Relaxed structures: amorphous Hf59Al41 oxynitride with 19% N

A learned potential made each cell by melting and quenching, and DFT then relaxed it at 0 K.

A cell of the glass, with its volume free (Al16Hf23N12O52), relaxed in r2SCAN+rVV10:
103
Lattice="10.6751 0 0 0 10.6751 0 0 0 10.6751" pbc="T T T"
N 8.694 0.208 0.089
O 1.987 7.223 0.107
O 7.501 8.365 0.145
Hf 10.109 1.675 0.192
Al 9.138 9.104 0.264
O 6.097 3.282 0.369
O 3.169 5.11 0.489
Al 7.111 0.578 0.818
O 9.112 3.4 0.839
Hf 4.279 10.384 0.919
O 1.16 3.496 1.048
N 4.574 8.103 1.111
Hf 6.38 6.913 1.249
N 10.599 8.486 1.204
Hf 4.326 3.697 1.402
Al 0.89 6.872 1.479
Al 7.497 3.605 1.618
O 2.39 9.541 1.552
O 7.726 5.362 1.934
O 10.362 5.674 1.963
O 6.04 10.446 2.049
N 3.93 1.533 2.121
O 7.572 1.733 2.143
Al 10.397 3.856 2.077
O 5.15 5.487 2.135
O 10.648 1.845 2.32
Al 3.381 8.265 2.492
O 7.612 7.596 2.84
O 6.102 3.373 2.926
Al 8.946 6.266 2.963
N 1.972 7.208 2.987
Hf 0.635 9.195 3.006
Hf 2.059 2.198 3.135
Hf 5.693 1.414 3.227
O 9.495 10.191 3.191
O 9.169 3.516 3.484
N 3.513 3.84 3.514
O 1.574 0.229 3.61
Hf 9.116 1.466 3.667
O 9.938 7.745 3.688
O 3.951 9.427 3.704
O 0.914 4.078 3.845
Al 5.194 4.69 3.772
Hf 2.448 5.573 4.248
Hf 8.138 8.942 4.168
O 7.472 0.305 4.487
O 4.519 6.195 4.475
O 9.279 5.7 4.77
Al 10.098 4.134 4.92
O 6.268 8.502 4.972
O 5.206 1.202 5.213
O 10.475 1.483 5.167
O 2.477 1.991 5.162
O 5.663 4.041 5.433
Al 10.279 7.185 5.368
Hf 4.734 9.799 5.416
O 0.44 9.142 5.521
O 1.216 6.464 5.579
Al 5.464 7.077 5.621
Hf 1.514 0.213 5.668
O 8.195 2.642 5.889
O 8.722 8.062 5.888
Hf 3.868 3.147 6.03
O 4.145 7.978 6.303
Hf 7.047 0.965 6.43
O 2.869 4.82 6.368
O 10.522 3.836 6.652
O 3.189 10.261 6.66
O 6.432 6.374 6.938
Hf 7.039 4.118 7.024
Hf 9.958 1.827 7.133
O 8.749 0.144 7.174
O 10.256 6.946 7.295
O 5.954 10.178 7.258
Al 8.332 6.856 7.371
Hf 10.178 9.113 7.527
N 0.798 0.591 7.574
Hf 1.665 6.295 7.582
O 3.941 2.03 7.673
O 6.809 2.28 7.942
N 8.427 5.147 8.062
Hf 3.549 8.742 8.056
O 5.398 4.362 8.235
N 1.592 8.316 8.193
O 8.204 8.391 8.228
Al 10.041 4.384 8.357
Al 5.348 6.161 8.547
O 3.534 6.551 8.662
O 5.409 8.097 8.804
Hf 2.356 1.139 8.982
O 10.006 2.701 8.995
O 1 4.897 9.013
Hf 6.758 9.452 9.083
Hf 5.263 2.478 9.323
O 10.172 9.136 9.483
O 3.308 10.087 9.625
N 3.334 2.74 10.097
N 5.778 0.471 10.167
Al 2.029 4.071 10.322
O 5.538 6.081 10.288
N 1.124 0.64 10.444
Hf 1.315 9.177 10.352
Al 3.744 6.712 10.666

A cell of the glass, with its volume free (Al16Hf22N12O50), relaxed in r2SCAN+rVV10:
100
Lattice="10.6309 0 0 0 10.6309 0 0 0 10.6309" pbc="T T T"
O 7.248 6.512 0.026
N 3.713 9.27 0.003
Hf 8.648 4.473 0.109
Hf 5.812 2.609 0.229
O 9.974 6.016 0.314
O 2.25 3.317 0.449
O 1.135 0.764 0.627
Al 9.957 1.171 0.676
N 9.88 2.972 0.896
O 6.85 4.238 0.981
Hf 1.761 9.367 1.237
O 1.028 7.532 1.264
O 3.239 5.673 1.364
O 6.242 8.571 1.546
Al 4.57 9.038 1.619
Hf 7.198 10.474 1.712
O 9.203 10.579 1.664
O 7.092 1.836 1.812
Hf 0.958 3.252 2.023
O 8.849 7.963 2.016
N 4.863 3.157 2.147
Al 10.028 6.522 2.06
Hf 7.173 6.774 2.076
O 5.053 0.006 2.285
Al 4.258 4.8 2.5
N 8.551 5.261 2.539
N 0.575 5.101 2.641
N 3.263 8.456 2.754
Hf 7.028 3.595 2.908
O 2.415 1.69 2.966
Hf 1.928 6.628 2.969
O 0.874 9.963 2.969
O 5.808 5.448 3.156
Hf 4.395 1.59 3.265
Hf 9.713 9.24 3.537
O 0.045 7.352 3.609
O 3.115 5.091 3.807
O 0.366 2.875 3.913
N 7.658 10.137 3.875
O 8.591 2.862 4.061
O 7.05 7.34 4.134
Hf 9.763 4.515 4.181
O 6.22 2.161 4.341
Hf 1.188 1.117 4.564
O 9.933 0.489 4.713
Hf 3.633 8.677 4.744
Al 6.899 8.855 4.913
Al 6.242 5.907 4.971
Hf 8.075 1.188 5.058
O 2.242 7.183 5.093
O 4.07 1.628 5.288
O 7.785 5.006 5.261
Al 3.588 5.651 5.368
O 4.776 6.963 5.362
O 5.33 9.53 5.439
O 5.063 4.471 5.58
O 9.761 8.601 5.625
N 2.294 10.032 5.642
Al 5.431 2.72 5.902
O 10.197 4.618 6.215
N 1.494 2.14 6.337
Hf 1.081 8.504 6.411
O 7.118 2.521 6.721
O 7.241 8.536 6.691
O 2.93 5.242 6.91
O 8.196 0.239 6.969
Hf 3.169 1.01 7.003
Al 8.941 9.241 7.102
Hf 8.179 4.325 7.179
Al 5.624 9.239 7.225
O 4.496 2.694 7.496
Hf 0.662 3.499 7.48
O 0.044 9.803 7.587
N 6.44 5.406 7.663
O 2.698 8.027 7.722
O 0.529 6.94 7.917
O 9.498 2.811 7.977
Hf 4.645 4.614 7.999
N 4.53 10.424 8.001
Al 2.149 6.249 8.129
O 5.472 8.021 8.558
Hf 7.929 1.403 8.657
O 8.861 5.542 8.742
O 8.763 8.337 8.719
O 1.851 1.153 8.809
Hf 7.188 6.933 8.767
O 1.667 4.657 8.979
Al 3.791 8.141 9.144
Al 0.493 10.624 9.055
O 3.462 6.334 9.37
O 7.393 3.182 9.454
O 9.596 0.708 9.618
Hf 10.295 7.436 9.619
Al 4.847 10.628 9.772
O 4.555 4.067 9.921
O 0.722 9.143 10.023
N 6.619 0.556 10.14
Al 2.398 1.721 10.405
Al 2.974 4.839 10.423
O 4.093 1.43 10.493

A cell of the glass, with its volume free (Al16Hf23N12O52), relaxed in r2SCAN+rVV10:
103
Lattice="10.6483 0 0 0 10.6483 0 0 0 10.6483" pbc="T T T"
Al 5.399 5.019 0.005
O 1.547 6.606 0.366
O 10.114 8.415 0.373
O 5.306 3.322 0.587
O 9.865 0.726 0.684
O 0.908 2.669 0.733
Al 3.368 6.606 0.772
O 4.284 1.089 0.932
O 8.837 3.162 0.921
O 5.129 6.391 1.168
Al 6.457 7.629 1.162
O 5.745 9.405 1.219
O 7.043 1.312 1.275
O 2.756 4.45 1.347
Hf 3.503 9.816 1.405
Hf 7.993 4.877 1.53
Hf 2.736 2.286 1.589
N 1.532 8.966 2.007
Hf 10.05 9.716 1.975
Hf 10.22 2.245 2.121
Al 5.708 2.428 2.139
O 9.756 5.615 2.228
Hf 0.841 6.958 2.304
O 7.284 6.693 2.448
O 8.049 9.292 2.415
Al 6.923 0.001 2.471
O 2.924 6.671 2.604
O 2.538 0.605 2.693
O 4.036 2.872 3.143
N 6.785 3.752 3.119
O 5.58 0.886 3.185
O 1.443 2.974 3.261
N 10.583 0.541 3.387
Hf 2.8 4.712 3.375
N 10.305 8.227 3.524
O 3.919 9.449 3.645
O 7.871 0.804 3.938
N 9.507 3.188 3.865
O 1.005 5.476 3.904
Hf 8.375 7.783 3.889
Al 9.92 4.986 3.969
Hf 1.389 9.672 4.098
Al 7.813 2.566 4.194
Hf 3.933 0.915 4.258
O 4.324 5.589 4.427
Hf 6.394 5.267 4.574
Hf 4.096 7.663 4.609
O 6.25 7.388 4.841
Hf 0.432 2.02 4.858
N 8.555 5.862 4.92
O 2.169 7.868 4.994
N 1.991 0.791 5.308
O 8.141 9.091 5.366
Al 8.211 0.218 5.604
O 7.615 2.247 5.996
N 4.497 1.385 6.139
O 0.487 9.297 6.137
O 5.862 4.288 6.163
O 9.757 0.93 6.355
O 0.114 3.404 6.416
O 2.726 3.621 6.549
O 4.502 8.219 6.468
O 0.222 5.964 6.617
Al 2.833 1.807 6.695
Al 9.106 6.162 6.68
Hf 6.575 8.455 6.748
Hf 1.35 7.634 6.911
O 6.944 10.5 6.868
Al 0.46 0.023 7.201
Al 1.282 4.583 7.194
O 2.833 6.131 7.25
Hf 6.024 1.591 7.415
Hf 9.023 2.926 7.408
Hf 4.367 4.678 7.477
O 8.48 4.844 7.708
N 8.171 7.435 7.735
O 1.694 1.186 7.88
O 5.722 6.251 7.919
O 2.446 8.673 8.257
O 4.813 3 8.47
O 7.438 2.526 8.645
Hf 4.102 7.572 8.632
O 5.677 8.831 8.61
Al 7.358 5.96 8.67
O 0.168 7.665 8.652
O 1.194 4.268 8.891
O 0.009 10.182 8.875
O 9.857 2.132 9.032
O 5.583 0.708 9.346
Hf 9.093 8.64 9.284
O 7.986 10.383 9.597
N 3.87 5.469 9.675
Hf 0.955 1.38 9.764
Al 4.627 2.054 10.042
Al 6.324 9.742 9.988
O 2.878 2.566 10.096
Al 2.367 4.405 10.136
Hf 1.418 8.593 10.11
Hf 8.221 1.637 10.27
N 7.192 5.314 10.376
O 7.371 8.123 10.398
N 3.539 8.28 10.589
O 2.03 10.579 10.647

A cell of the glass, with its volume free (Al16Hf23N12O52), relaxed in r2SCAN+rVV10:
103
Lattice="10.7122 0 0 0 10.7122 0 0 0 10.7122" pbc="T T T"
O 5.076 8.352 0.094
O 2.994 10.291 0.084
N 10.684 10.292 0.271
Hf 5.078 10.432 0.308
Hf 0.196 1.688 0.367
Al 9.315 7.018 0.526
O 7.616 4.195 0.843
O 10.076 5.42 0.782
O 2.965 4.557 0.859
Hf 4.166 6.75 0.938
O 7.618 7.307 0.941
O 5.347 4.959 0.969
O 8.754 1.223 1.081
Hf 1.609 9.186 1.061
O 5.309 2.103 1.235
Hf 8.805 9.954 1.347
Al 4.267 3.575 1.547
O 10.179 8.136 1.674
Hf 7.377 2.397 1.791
O 2.572 7.478 1.874
N 0.591 2.585 2.144
Hf 7.003 5.767 2.301
O 4.971 10.36 2.292
N 5.349 6.975 2.65
Hf 10.32 4.435 2.759
O 1.92 10.007 2.921
O 7.639 9.391 3.034
O 8.723 3.23 3.054
O 0.759 6.114 3.109
O 9.871 10.572 3.092
N 8.794 6.087 3.212
O 4.116 3.188 3.261
Al 10.143 7.308 3.29
Hf 5.708 8.787 3.505
Hf 0.807 1.071 3.566
Hf 4.801 1.201 3.62
N 6.767 1.828 3.69
Al 2.305 6.804 3.704
N 6.475 4.997 4.118
O 3.698 7.926 4.284
Al 8.848 9.735 4.308
O 2.73 1.397 4.418
O 3.135 5.357 4.403
Al 8.467 1.996 4.556
O 9.665 8.235 4.75
O 4.646 10.155 4.822
N 10.321 1.962 4.91
O 10.145 4.743 4.906
Hf 4.984 6.244 4.906
O 1.385 7.854 4.863
Hf 2.588 9.596 4.919
Al 6.241 3.39 4.979
Hf 3.324 3.37 5.227
Hf 8.254 5.502 5.233
N 6.29 7.933 5.252
O 0.853 10.462 5.446
O 8.537 0.287 5.471
O 5.066 2.082 5.513
O 7.909 3.383 5.684
Al 10.586 3.399 5.872
Al 0.117 7.464 6.122
O 1.558 3.7 6.219
N 4.93 4.344 6.19
Hf 10.306 0.646 6.663
O 9.396 6.547 6.722
Hf 5.324 8.99 6.694
O 6.999 5.831 7.006
O 1.486 6.36 6.996
O 4.282 7.083 7.044
O 5.944 0.164 7.099
O 3.214 9.392 7.095
O 3.323 1.917 7.444
O 10.073 2.668 7.394
O 0.603 8.56 7.416
Al 1.697 4.756 7.574
Hf 5.36 2.098 7.666
Hf 5.14 5.442 7.92
O 9.117 10.24 7.983
Hf 2.46 7.749 8.085
Al 8.296 6.418 8.164
O 0.852 0.303 8.316
O 3.239 4.458 8.293
O 6.453 8.64 8.366
N 7.346 1.933 8.48
Al 8.749 2.98 8.508
Hf 7.291 10.653 8.621
O 8.739 4.778 8.842
Hf 2.671 0.847 8.946
O 5.584 3.785 9.086
Hf 10.459 9.176 9.117
O 0.962 4.864 9.217
O 4.816 0.792 9.314
O 6.507 6.243 9.508
N 9.083 7.613 9.487
O 3.417 6.477 9.66
O 1.494 8.281 9.841
Al 2.623 4.828 9.909
O 9.796 2.907 10.006
Al 10.122 4.626 9.958
Al 6.823 8.036 10.112
O 1.932 2.187 10.152
Al 6.493 4.641 10.291
N 7.157 9.974 10.65

A cell of the glass, with its volume free (Al16Hf23N12O52), relaxed in r2SCAN+rVV10:
103
Lattice="10.7016 0 0 0 10.7016 0 0 0 10.7016" pbc="T T T"
Hf 10.249 2.755 0.029
Hf 8.332 6.156 0.047
Al 2.33 8.574 0.111
Hf 5.908 3.395 0.248
Hf 4.271 6.115 0.178
O 0.09 0.905 0.421
Al 2.746 3.161 0.371
O 8.797 4.227 0.565
Hf 10.283 9.704 0.554
O 7.427 1.985 0.808
O 9.196 7.867 0.819
N 4.373 2.117 0.971
O 3.992 8.083 1.007
O 6.548 9.253 1.232
O 1.324 8.938 1.577
O 7.534 6.349 1.992
O 10.257 2.804 2.165
N 2.353 3.81 2.208
O 4.306 5.902 2.177
Hf 6.255 0.487 2.261
O 6.217 3.809 2.334
Hf 8.309 3.228 2.424
Hf 7.953 8.341 2.4
O 9.405 9.932 2.387
Al 4.219 8.248 2.763
Hf 4.209 2.93 2.934
O 4.333 10.002 2.939
O 0.623 6.571 2.968
Al 1.073 2.659 3.21
Al 1.263 8.245 3.2
N 7.948 1.477 3.341
Hf 6.042 5.595 3.43
O 5.769 7.64 3.422
O 2.667 1.712 3.613
Hf 2.515 5.413 3.575
O 7.028 9.852 3.643
Al 9.425 0.437 3.691
N 5.341 1.46 3.901
O 8.268 4.652 3.939
N 2.88 7.669 3.906
Al 3.811 0.454 4.207
O 0.249 1.243 4.178
O 0.598 4.131 4.227
O 4.348 4.566 4.187
Hf 9.853 6.038 4.189
N 8.604 7.736 4.284
O 0.559 9.314 4.49
Hf 6.606 8.453 5.126
Hf 7.018 1.235 5.223
Al 1.057 0.122 5.332
O 6.585 5.98 5.368
Al 9.726 8.743 5.438
O 9.04 10.464 5.362
O 0.006 7.189 5.542
O 8.742 2.61 5.733
O 2.199 5.22 5.674
N 2.861 10.617 5.714
Hf 3.074 8.522 5.837
O 5.819 10.256 5.821
O 6.279 3.103 5.937
Al 0.802 4.128 5.999
Hf 7.858 4.421 6.052
O 9.901 5.052 6.334
O 4.899 7.875 6.308
O 7.529 8.008 6.844
O 0.788 2.641 6.855
O 3.485 2.91 6.908
N 0.591 0.184 7.203
Hf 9.635 1.545 7.154
Al 2.806 5.862 7.205
N 2.045 7.562 7.251
N 7.421 0.876 7.435
O 9.821 8.531 7.445
Hf 5.206 3.579 7.54
Hf 0.149 6.723 7.486
Al 5.809 10.637 7.527
Hf 2.445 1.402 7.589
O 4.444 5.453 7.592
O 6.973 4.966 7.76
Hf 6.059 6.817 7.78
O 1.463 5.173 8.141
O 4.337 0.641 8.19
Al 8.114 8.77 8.404
Al 10.691 9.744 8.456
O 6.309 9.298 8.559
N 9.278 2.3 9.001
O 6.074 2.688 9.113
O 7.606 7.257 9.238
Hf 7.703 1.067 9.439
O 4.868 7.353 9.379
O 10.178 6.157 9.489
N 9.049 10.038 9.454
O 2.594 1.883 9.633
O 0.925 9.046 9.756
Al 1.097 5.524 9.858
Al 4.075 0.935 10.082
O 3.924 4.256 10.271
O 3.451 9.946 10.287
O 5.804 0.38 10.397
Hf 5.319 9.111 10.37
O 1.143 3.915 10.523
O 2.252 6.697 10.496
O 6.248 5.39 10.648
